Relaxed structures: amorphous Si56H29N15 at 2.368 g/cm³

A learned potential made each cell by melting and quenching, and DFT then relaxed it at 0 K.

A cell of the glass, at a fixed density (H37N19Si71), relaxed in r2SCAN+rVV10:
127
Lattice="11.723 0 0 0 11.723 0 0 0 11.723" pbc="T T T"
Si 0.726 0.379 0.019
H 3.122 10.313 0.045
Si 9.587 1.612 0.246
Si 3.023 5.312 0.344
Si 4.122 7.369 0.336
Si 4.703 1.374 0.362
Si 9.198 6.59 0.443
Si 10.209 11 0.374
H 3.355 0.752 0.495
H 2.114 2.962 0.575
H 0.491 5.923 0.618
Si 6.354 4.285 0.737
Si 7.962 10.119 0.711
H 5.477 7.289 0.946
Si 3.099 9.278 1.27
H 0.276 2.975 1.442
Si 11.063 5.828 1.546
H 2.335 4.92 1.59
N 1.333 0.241 1.655
Si 8.148 8.119 1.77
N 1.499 9.166 1.92
H 2.134 0.781 1.968
H 4.029 10.163 2.02
N 10.69 10.709 2.102
Si 5.795 1.113 2.405
H 2.246 6.734 2.415
Si 11.194 3.677 2.487
Si 0.66 10.647 2.477
Si 9.472 2.13 2.558
Si 7.344 11.164 2.638
H 9.25 8.532 2.689
N 11.425 7.03 2.766
Si 6.56 4.702 2.915
Si 1.263 7.715 2.857
H 3.972 7.949 3.007
Si 3.015 3.031 3.154
Si 9.611 11.619 3.172
Si 6.795 7.052 3.323
Si 7.332 2.61 3.4
Si 4.438 4.699 3.839
Si 4.057 1.136 3.943
H 0.624 1.511 3.979
Si 4.603 7.022 4.003
Si 0.937 2.965 4.13
Si 6.448 9.648 4.125
H 3.552 9.828 4.212
N 1.029 10.687 4.16
Si 10.619 7.046 4.296
Si 2.734 11.031 4.521
N 1.502 8.005 4.574
H 8.091 9.178 4.562
Si 8.462 6.483 4.738
N 10.684 8.696 4.888
N 9.784 11.195 4.865
H 2.391 5.533 5.136
Si 0.537 9.348 5.129
H 9.915 2.037 5.322
H 4.321 7.595 5.347
N 11.547 5.992 5.368
Si 9.332 9.605 5.377
Si 1.437 6.577 5.546
Si 8.691 4.41 5.613
Si 6.956 2.695 5.744
N 0.458 3.278 5.804
H 8.62 7.422 5.888
Si 10.07 0.737 5.975
Si 5.134 0.987 5.995
Si 5.233 4.324 5.977
H 2.714 11.072 6.007
Si 11.005 4.54 6.105
Si 5.894 10.564 6.171
H 5.895 5.585 6.447
H 4.388 9.45 6.364
H 6.712 7.799 6.469
N 11.607 0.658 6.778
N 0.719 9.674 6.82
Si 0.932 2.027 6.932
N 8.774 9.52 7.003
N 1.8 7.048 7.145
N 8.907 0.529 7.235
Si 3.23 1.424 7.276
Si 7.144 8.936 7.329
Si 8.226 2.058 7.625
H 4.225 6.196 7.644
H 11.065 7.354 7.62
Si 3.803 3.586 7.697
Si 8.241 5.271 7.726
H 9.211 6.432 7.696
Si 1.706 8.629 7.785
Si 3.859 9.488 7.814
Si 0.188 11.017 7.767
N 11.122 4.659 7.946
N 2.343 4.503 8.126
Si 2.837 6.134 8.146
Si 9.041 10.817 8.13
Si 0.849 3.74 8.507
H 4.727 8.533 8.568
Si 9.609 3.67 8.678
Si 10.834 6.382 8.707
H 1.289 11.385 8.7
N 10.602 10.661 8.814
Si 3.735 11.532 8.891
H 8.045 10.777 9.214
Si 6.763 2.099 9.396
Si 5.301 3.912 9.356
Si 6.701 5.793 9.361
H 0.379 6.328 9.527
H 2.825 6.771 9.469
Si 7.126 8.117 9.513
H 2.67 2.13 10.028
Si 1.133 8.794 10.043
Si 9.409 7.664 10.132
Si 5.572 0.285 10.164
N 0.593 3.598 10.248
Si 10.702 9.597 10.237
Si 2.209 10.788 10.509
H 4.301 7.631 10.611
H 0.856 4.5 10.67
Si 10.274 3.618 10.913
Si 6.343 9.915 10.867
Si 1.601 2.37 11.04
H 2.008 5.581 11.016
H 1.504 7.734 11.007
Si 8.005 4.997 11.096
Si 7.636 2.621 11.453
Si 4.455 3.619 11.472
H 5.138 9.511 11.651

A cell of the glass, at a fixed density (H37N19Si71), relaxed in r2SCAN+rVV10:
127
Lattice="11.723 0 0 0 11.723 0 0 0 11.723" pbc="T T T"
N 10.7 7.936 0.168
H 2.816 9.288 0.213
Si 2.552 11.691 0.151
Si 3.998 1.708 0.448
Si 3.379 7.942 0.366
Si 5.63 8.201 0.433
N 8.591 11.644 0.4
Si 11.184 2.655 0.459
H 8.116 6.125 0.639
N 11.22 10.754 0.628
Si 0.422 0.52 0.732
Si 6.921 0.499 0.651
Si 6.911 2.906 0.742
Si 2.869 3.709 0.736
Si 9.106 3.324 1.336
Si 5.559 10.338 1.293
H 2.638 7.379 1.539
Si 9.737 10.947 1.538
Si 10.755 7.179 1.739
Si 8.905 5.649 1.796
H 9.278 9.574 1.863
Si 0.964 3.4 2.003
Si 3.216 10.479 2.127
Si 4.028 5.133 2.177
H 2.097 9.502 2.219
Si 5.432 6.989 2.34
Si 4.725 1.478 2.667
Si 5.659 3.574 2.662
Si 0.387 5.502 2.695
Si 0.778 1.296 2.924
H 0.007 10.136 2.901
Si 8.697 2.03 3.22
Si 6.802 9.998 3.25
Si 11.527 8.74 3.335
Si 6.795 0.618 3.423
Si 7.292 6.153 3.363
Si 10.371 0.471 3.453
Si 2.858 0.516 3.594
Si 4.566 8.868 3.568
Si 2.461 5.904 3.7
H 1.112 8.271 3.824
H 2.854 7.314 4.041
Si 7.948 8.195 4.055
Si 10.643 4.644 4.365
Si 6.633 4.33 4.61
Si 8.723 3.421 5.028
Si 9.984 8.527 4.99
H 2.82 9.279 5.133
Si 6.051 8.691 5.318
Si 0.492 3.429 5.576
Si 2.562 4.585 5.554
Si 6.745 0.711 5.714
Si 10.4 0.109 5.778
Si 10.225 6.405 5.784
H 1.452 7.817 5.752
Si 2.924 0.542 5.854
Si 4.772 3.907 5.984
Si 0.709 1.243 6.325
H 7.865 6.452 6.4
Si 2.783 10.068 6.388
Si 8.737 1.623 6.463
H 3.945 7.042 6.548
Si 4.84 1.679 6.564
Si 7.02 10.334 6.59
H 2.352 5.481 6.712
N 8.791 6.23 6.739
Si 9.376 9.933 6.689
N 11.528 6.235 6.938
Si 0.801 7.612 7.048
H 1.445 9.925 6.997
H 3.837 9.575 7.297
H 11.637 8.749 7.394
Si 11.681 4.611 7.506
H 6.285 6.066 7.49
H 2.991 2.712 7.644
Si 5.427 4.932 7.931
N 0.713 1.522 8.046
Si 3.666 7.15 8
N 2 7.518 8.261
H 10.813 11.327 8.297
N 10.18 4.481 8.408
Si 9.142 5.87 8.353
H 4.566 8.181 8.544
Si 1.866 2.672 8.593
N 1.199 4.253 8.625
Si 8.419 1.36 8.732
N 4.088 5.629 8.749
Si 6.335 10.893 8.718
Si 4.901 0.998 8.768
H 6.19 4.049 8.846
Si 9.38 8.886 8.808
H 1.78 11.094 8.809
H 7.89 8.888 8.871
H 3.534 0.533 9.122
Si 11.285 0.768 9.05
H 7.465 2.432 9.14
H 7.943 5.49 9.098
N 9.864 7.268 9.13
H 6.424 7.351 9.204
N 7.867 11.553 9.307
N 9.923 1.747 9.467
H 3.437 9.621 9.643
H 5.827 9.841 9.634
Si 10.027 3.439 9.757
H 2.294 2.231 9.929
Si 1.53 7.555 9.912
Si 2.205 10.35 10.01
N 9.914 9.869 10.148
H 0.236 0.378 10.296
Si 0.922 4.671 10.255
N 0.43 6.301 10.307
H 8.782 3.824 10.438
Si 3.667 5.561 10.4
N 0.956 9.13 10.372
Si 10.553 6.766 10.626
Si 6.841 7.077 10.591
N 2.993 7.115 10.662
Si 8.495 10.7 10.668
Si 5.807 1.799 10.759
N 11.413 3.602 10.753
H 8.202 7.555 10.843
H 6.762 5.627 10.87
N 2.458 4.468 10.963
H 7.465 9.695 10.977
H 9.8 5.614 11.124
H 4.841 5.269 11.228
Si 11.207 9.464 11.227

A cell of the glass, at a fixed density (H37N19Si72), relaxed in r2SCAN+rVV10:
128
Lattice="11.7706 0 0 0 11.7706 0 0 0 11.7706" pbc="T T T"
H 8.289 5.403 0.012
Si 0.051 6.55 0.01
H 3.048 7.739 0.027
Si 8.018 3.965 0.14
H 1.19 11.382 0.135
Si 10.54 1.993 0.188
H 4.811 4.334 0.256
H 9.367 7.249 0.451
Si 8.315 11.48 0.481
Si 0.975 9.944 0.587
Si 4.641 11.395 0.657
N 2.626 2.966 0.9
Si 1.172 3.9 0.851
H 3.41 0.406 1.07
Si 6.476 7.034 1.166
Si 7.198 9.319 1.249
Si 4.24 3.489 1.34
H 3.837 6.352 1.301
H 3.987 9.002 1.51
Si 6.206 2.339 1.718
N 7.47 3.565 1.711
N 11.615 6.778 1.691
Si 8.763 6.862 1.749
N 10.504 1.698 1.872
Si 2.67 9.323 2.108
N 0.168 4.003 2.218
Si 10.952 9.998 2.173
Si 9.681 0.242 2.388
H 4.09 4.349 2.512
N 9.443 5.398 2.471
Si 5.775 10.516 2.543
H 2.141 5.241 2.63
Si 3.127 6.322 2.58
Si 8.964 8.963 2.63
Si 11.149 5.449 2.687
N 2.241 7.784 2.796
Si 11.6 2.471 2.946
H 1.108 1.728 3.001
Si 0.591 7.55 3.033
Si 8.177 4.4 3.051
Si 5.882 6.586 3.334
Si 6.34 0.802 3.452
N 11.685 9.046 3.499
H 2.655 3.515 3.824
N 6.93 5.274 3.873
N 4.252 6.129 3.858
Si 2.865 10.82 3.871
H 5.16 3.391 3.969
H 8.749 3.421 4
N 0.202 6.178 4.055
H 11.547 0.07 4.151
H 11.021 2.69 4.288
Si 5.661 8.75 4.258
Si 8.452 0.601 4.377
Si 4.314 0.751 4.58
Si 8.67 10.093 4.733
H 9.306 6.161 4.772
Si 3.05 2.63 4.94
Si 6.077 4.129 4.851
Si 10.825 8.945 5.011
Si 0.979 11.496 4.98
H 6.998 3.117 5.409
Si 3.821 9.456 5.502
Si 0.861 6.022 5.649
Si 4.012 6.02 5.55
Si 9.365 7.271 5.741
Si 7.364 8.542 5.806
H 3.895 3.261 5.939
H 1.007 7.46 5.98
N 5.263 4.988 6.055
N 2.478 5.416 6.071
Si 1.48 1.584 6.211
H 4.28 7.262 6.307
H 9.122 4.269 6.441
H 0.005 5.077 6.373
H 7.483 5.997 6.468
Si 4.835 11.311 6.547
Si 9.127 1.253 6.562
Si 0.321 9.997 6.555
H 6.325 11.334 6.668
Si 9.947 10.801 6.777
Si 11.185 2.2 7.016
H 11.038 3.647 7.264
Si 8.208 5.041 7.328
Si 2.323 9.119 7.33
H 1.498 3.617 7.712
Si 2.509 4.675 7.656
Si 5.497 4.688 7.72
Si 10.609 7.184 7.763
N 6.984 3.859 7.87
Si 7.056 8.838 8.069
N 4.032 3.926 8.213
Si 9.379 9.132 8.191
H 0.22 11.431 8.181
H 5.556 6.036 8.319
Si 2.329 1.112 8.4
Si 7.904 2.46 8.373
Si 3.417 10.879 8.427
Si 0.068 0.974 8.918
N 2.044 5.846 8.863
Si 4.129 2.41 9.094
Si 2.217 7.581 9.059
Si 9.161 5.968 9.175
Si 6.249 1.152 9.377
H 11.047 3.594 9.402
Si 6.496 10.557 9.504
H 9.099 0.653 9.587
Si 9.593 3.713 9.691
Si 7.385 7.337 9.828
H 2.032 3.571 9.943
Si 10.335 9.676 10.237
Si 2.322 4.986 10.334
Si 4.398 10.149 10.445
Si 10.194 0.222 10.536
H 4.104 2.753 10.554
H 0.319 2.963 10.646
Si 3.961 7.888 10.623
Si 0.542 8.478 10.561
H 3.721 5.067 10.747
H 6.97 3.647 10.913
Si 5.67 6.305 10.916
Si 8.108 9.434 10.875
H 10.604 5.883 11.27
N 9.479 3.213 11.381
Si 2.149 1.692 11.536
N 0.423 2.616 11.61
Si 6.413 0.962 11.703
N 1.29 5.315 11.67

A cell of the glass, at a fixed density (H37N19Si71), relaxed in r2SCAN+rVV10:
127
Lattice="11.723 0 0 0 11.723 0 0 0 11.723" pbc="T T T"
H 1.049 5.25 0.038
Si 6.728 0.529 0.47
H 2.228 2.81 0.479
N 10.19 7.322 0.537
H 1.819 8.93 0.649
Si 10.307 10.899 0.58
Si 11.293 2.662 0.729
Si 3.714 5.647 0.737
Si 8.746 6.475 0.922
Si 8.932 2.719 1.034
H 7.544 7.327 1.035
Si 4.997 9.151 1.03
H 1.034 7.326 1.098
Si 5.316 2.227 1.228
Si 5.631 4.495 1.358
Si 2.305 11.674 1.409
H 2.056 4.668 1.503
Si 0.119 0.597 1.617
Si 11.453 7.148 1.721
Si 2.764 9.443 1.663
H 3.295 6.477 1.917
Si 0.721 4.239 2.015
H 8.333 8.749 2.079
Si 9.649 9.416 2.243
N 8.786 5.651 2.441
N 11.484 5.615 2.492
Si 3.634 1.402 2.604
Si 7.21 11.531 2.639
N 10.886 8.322 2.839
Si 7.125 5.303 2.876
Si 8.792 1.501 3.034
H 2.464 8.879 3.001
Si 5.605 9.973 3.188
H 3.534 4.474 3.335
H 6.533 6.559 3.343
N 1.144 3.394 3.476
Si 10.106 5.356 3.508
H 2.477 6.933 3.481
Si 2.841 3.226 3.775
Si 11.439 0.217 3.857
Si 9.295 10.984 3.885
Si 4.383 0.005 4.204
Si 6.293 1.414 4.213
N 10.233 3.782 4.195
H 4.923 7.3 4.198
H 0.661 10.847 4.231
Si 6.857 3.642 4.374
Si 10.869 8.009 4.517
Si 0.024 3.128 4.712
H 7.322 7.924 4.653
Si 5.896 8.279 4.741
N 10.161 6.474 4.822
Si 1.87 6.794 4.811
Si 8.941 2.836 4.945
H 1.222 5.474 4.883
N 11.499 1.457 5.079
H 10.113 9.107 5.131
N 0.706 8.005 5.179
H 7.427 6.187 5.59
H 5.246 5.837 5.758
Si 3.423 3.34 6.006
H 0.47 3.702 5.993
Si 5.43 4.385 5.964
Si 8.48 10.749 6.028
N 2.989 6.796 6.118
H 7.959 9.363 6.085
N 2.809 9.465 6.077
H 0.287 10.305 6.186
Si 3.343 11.101 6.218
Si 7.005 0.779 6.324
N 5.438 8.448 6.419
Si 1.145 9.127 6.382
H 10.012 4.51 6.503
Si 10.028 5.984 6.488
Si 11.52 1.084 6.793
Si 3.755 8.21 6.753
Si 2.682 5.304 6.989
Si 7.826 6.262 7.033
H 10.163 8.373 6.994
H 1.213 5.202 7.225
Si 8.499 2.415 7.335
H 11.168 6.405 7.321
Si 5.113 0.169 7.513
Si 1.849 0.562 7.574
Si 6.987 4.171 7.628
Si 10.026 11.222 7.717
Si 6.468 8.015 7.771
Si 3.628 1.988 7.854
N 0.757 8.659 8.039
H 11.15 4.053 8.223
Si 10.769 9.049 8.174
Si 10.747 2.632 8.294
N 3.553 8.347 8.451
N 7.255 9.35 8.588
H 8.876 5.075 8.784
Si 8.362 0.594 9.061
Si 3.445 5.605 9.116
Si 6.447 10.851 9.099
Si 1.992 8.149 9.178
Si 4.826 7.416 9.277
N 9.895 8.412 9.534
Si 3.895 3.458 9.616
N 1.968 6.468 9.623
Si 1.208 -0.001 9.731
Si 6.17 3.655 9.685
H 1.133 4.012 9.725
Si 8.267 8.856 9.906
H 0.537 10.415 9.863
Si 9.499 4.927 10.102
N 10.958 5.83 10.083
H 6.79 2.368 10.167
Si 11.322 1.644 10.314
H 9.695 3.484 10.33
Si 0.874 5.343 10.3
H 2.041 9.004 10.367
H 7.657 7.675 10.518
Si 10.766 7.443 10.647
H 0.37 8.053 10.768
H 8.231 9.946 10.909
Si 3.132 0.149 10.994
Si 5.225 10.815 11.121
Si 6.662 5.295 11.189
Si 8.969 0.845 11.326
N 8.395 5.541 11.257
H 11.003 10.07 11.29
Si 3.472 2.353 11.514
Si 5.171 7.152 11.525

A cell of the glass, at a fixed density (H35N19Si69), relaxed in r2SCAN+rVV10:
123
Lattice="11.6232 0 0 0 11.6232 0 0 0 11.6232" pbc="T T T"
N 7.386 3.005 0.127
H 3.385 3.955 0.138
H 5.541 4.867 0.279
N 1.334 5.416 0.329
Si 2.612 8.435 0.367
Si 10.623 1.892 0.531
H 8.372 7.488 0.468
Si 0.731 9.8 0.48
Si 7.44 1.35 0.589
Si 8.64 6.058 0.558
Si 2.061 0.041 0.682
N 5.826 0.876 0.984
N 10.285 5.83 1.012
Si 6.527 4.153 1.115
H 3.668 2.223 1.229
Si 5.447 10.795 1.19
Si 1.08 1.978 1.43
H 1.882 3.205 1.367
H 6.868 8.115 1.466
N 2.574 7.372 1.747
Si 9.125 10.39 1.697
N 7.657 5.281 1.765
Si 1.914 5.767 1.93
Si 9.102 1.066 2.138
Si 4.841 1.879 2.059
Si 7.038 9.406 2.172
H 10.553 3.632 2.31
H 3.02 4.866 2.292
Si 11.082 9.335 2.302
Si 3.449 10.653 2.318
N 5.703 3.333 2.414
Si 10.646 5.099 2.537
H 4.974 7.936 2.609
H 10.902 7.895 2.555
Si 3.553 8.296 2.867
H 7.122 0.266 3.036
N 0.624 5.491 3.06
H 4.767 5.56 3.412
Si 7.878 5.674 3.428
Si 0.901 1.323 3.582
H 7.486 7.081 3.618
N 9.541 5.493 3.825
Si 4.185 0.533 3.906
Si 5.36 4.262 3.868
Si 0.261 10.761 3.942
H 2.319 1.525 4.054
Si 6.355 11.549 4.269
Si 9.169 1.784 4.369
H 11.458 7.76 4.434
N 6.923 4.682 4.492
Si 6.736 9.291 4.48
H 2.224 4.171 4.686
Si 0.781 4.907 4.746
Si 11.272 2.701 4.891
Si 3.043 8.179 5.109
Si 9.943 11.32 5.121
Si 8.824 9.308 5.436
Si 10.208 5.495 5.501
Si 1.857 10.122 5.479
Si 3.875 3.546 5.637
Si 10.577 7.858 5.627
Si 7.278 1.374 5.761
H 7.676 6.537 5.965
Si 3.32 0.255 6.074
Si 7.454 5.068 6.094
Si 5.107 8.642 6.069
Si 1.895 6.496 6.206
N 9.058 4.513 6.515
H 4.958 6.183 6.641
Si 5.419 2.235 6.742
H 9.106 1.932 6.879
Si 2.411 2.186 6.935
Si 0.194 9.472 6.911
Si 0.118 2.015 7.047
Si 3.747 5.387 6.984
H 6.526 4.625 7.133
H 11.227 5.267 7.317
Si 4.82 10.657 7.314
Si 10.785 11.517 7.267
Si 7.033 11.445 7.53
Si 9.299 3.184 7.631
Si 8.086 9.361 7.638
Si 6.331 7.843 7.862
H 6.952 6.488 8.007
Si 0.973 7.692 8.001
N 10.919 3.049 8.232
H 9.547 6.667 8.304
H 9.67 11.619 8.279
Si 10.947 6.212 8.436
Si 5.376 2.723 8.991
N 8.254 2.876 9.018
Si 2.396 2.038 9.25
Si 2.856 7.816 9.241
Si 3.536 10.061 9.197
Si 7.647 1.237 9.257
Si 3.649 5.648 9.297
H 11.16 9.158 9.346
H 5.979 3.933 9.574
H 6.215 1.647 9.821
Si 11.36 3.592 9.797
N 3.983 2.268 9.881
N 11.237 5.311 9.87
H 4.997 5.624 9.899
Si 8.397 8.919 9.888
Si 1.801 11.496 9.912
H 7.799 5.742 9.967
N 1.389 3.203 10.109
H 9.392 7.853 10.16
Si 6.207 8.112 10.174
Si 11.319 10.397 10.152
Si 8.551 3.58 10.609
N 8.362 5.277 10.668
H 2.137 7.594 10.713
N 8.107 0.549 10.777
H 4.138 2.095 10.876
Si 2.329 4.475 10.874
H 6.259 6.805 10.877
N 10.179 3.116 11
Si 9.146 10.754 11.014
H 11.528 7.522 11.122
Si 4.621 9.463 11.131
H 10.827 0.68 11.307
Si 11.468 6.069 11.398

A cell of the glass, at a fixed density (H37N19Si71), relaxed in r2SCAN+rVV10:
127
Lattice="11.723 0 0 0 11.723 0 0 0 11.723" pbc="T T T"
Si 1.511 1.771 0
H 2.934 1.736 0.347
N 0.859 0.252 0.479
Si 6.948 0.492 0.463
H 10.124 10.955 0.544
Si 9.546 2.594 0.609
Si 6.396 4.646 0.629
H 3.254 4.738 0.591
Si 7.941 6.404 0.74
H 0.977 2.9 0.773
Si 4.71 0.627 0.935
Si 0.689 8.06 1.107
Si 7.446 9.72 1.111
Si 10.712 4.629 1.156
H 2.082 7.577 1.254
H 0.4 4.505 1.6
H 11.522 7.119 1.81
H 2.797 10.684 1.756
Si 1.381 11.063 1.832
N 0.444 9.59 1.894
Si 8.501 1.167 2.124
H 11.291 2.04 2.099
Si 4.548 7.775 2.099
Si 6.834 7.804 2.237
Si 5.738 10.804 2.31
Si 9.361 5.829 2.549
Si 8.965 10.678 2.53
Si 4.847 2.291 2.593
H 3.757 8.85 2.757
Si 6.033 4.25 2.856
Si 10.872 9.584 3.059
N 1.274 0.421 3.218
Si 4.424 5.83 3.249
Si 6.568 0.99 3.348
Si 0.134 1.723 3.418
H 0.857 6.977 3.418
N 2.825 5.138 3.536
N 3.435 2.235 3.58
H 10.954 4.989 3.71
H 3.747 11.36 3.719
Si 8.092 4.466 4.01
Si 10.08 7.608 4.029
Si 2.781 0.694 4.057
N 0.924 3.1 4.109
Si 2.591 3.559 4.222
H 11.347 10.39 4.209
Si 1.831 6.344 4.312
H 1.369 9.502 4.303
N 10.488 1.422 4.447
Si 7.789 7.931 4.424
Si 11.64 4.325 4.809
Si 8.204 10.242 4.768
Si 9.391 2.72 5.008
N 2.815 7.506 5.077
Si 4.523 7.094 5.193
Si 2.204 9.087 5.443
Si 6.734 0.205 5.477
H 2.58 0.738 5.518
N 0.947 5.489 5.538
H 3.341 10.026 5.486
Si 11.023 0.571 5.924
N 2.981 3.718 5.897
N 10.513 3.747 5.941
Si 7.645 5.991 5.868
H 0.765 0.726 6.008
H 4.745 1.77 6.147
Si 10.06 10.223 6.184
Si 10.728 7.971 6.362
Si 7.955 1.836 6.514
Si 5.32 8.774 6.613
Si 1.943 4.786 6.744
Si 4.138 2.915 6.84
Si 5.465 5.761 6.84
Si 7.563 8.584 6.921
Si 5.216 11.028 6.984
N 5.399 4.052 7.083
H 3.864 11.609 7.18
Si 0.995 8.833 7.399
H 2.708 5.771 7.528
Si 10.98 3.931 7.581
Si 8.982 6.92 7.603
Si 6.928 3.477 7.691
Si 9.787 1.274 7.765
N 0.97 3.834 7.785
H 0.182 0.247 7.977
Si 8.637 10.309 7.992
H 10.492 5.242 8.067
N 3.383 2.38 8.312
Si 4.817 7.407 8.393
N 10.365 2.689 8.565
Si 6.813 11.465 8.636
Si 0.695 10.789 8.714
H 9.708 0.324 8.902
Si 2.543 7.843 8.908
Si 1.981 3.123 9.007
H 10.694 8.335 9.061
H 2.084 11.175 9.077
H 9.054 9.75 9.299
Si 6.616 1.912 9.378
H 0.023 6.007 9.427
Si 7.574 4.73 9.52
Si 4.343 1.708 9.631
H 6.084 4.894 9.584
H 2.404 4.263 9.83
N 1.097 2.058 10.035
Si 8.318 6.871 10.042
Si 11.157 2.591 10.06
H 4.218 4.855 10.079
Si 6.284 8.059 10.114
N 11.382 10.586 10.103
Si 1.023 6.688 10.275
Si 10.811 8.959 10.39
H 11.165 3.985 10.526
Si 3.098 9.305 10.63
Si 6.5 10.361 10.614
Si 4.316 11.28 10.621
H 3.971 2.604 10.761
N 10.424 1.548 11.193
Si 7.58 3.063 11.179
N 0.219 7.941 11.182
H 9.596 9.061 11.234
H 1.568 5.736 11.267
Si 11.082 11.67 11.419
Si 4.336 5.334 11.474
H 1.946 9.616 11.497
Si 4.505 7.656 11.553
H 10.692 5.501 11.679
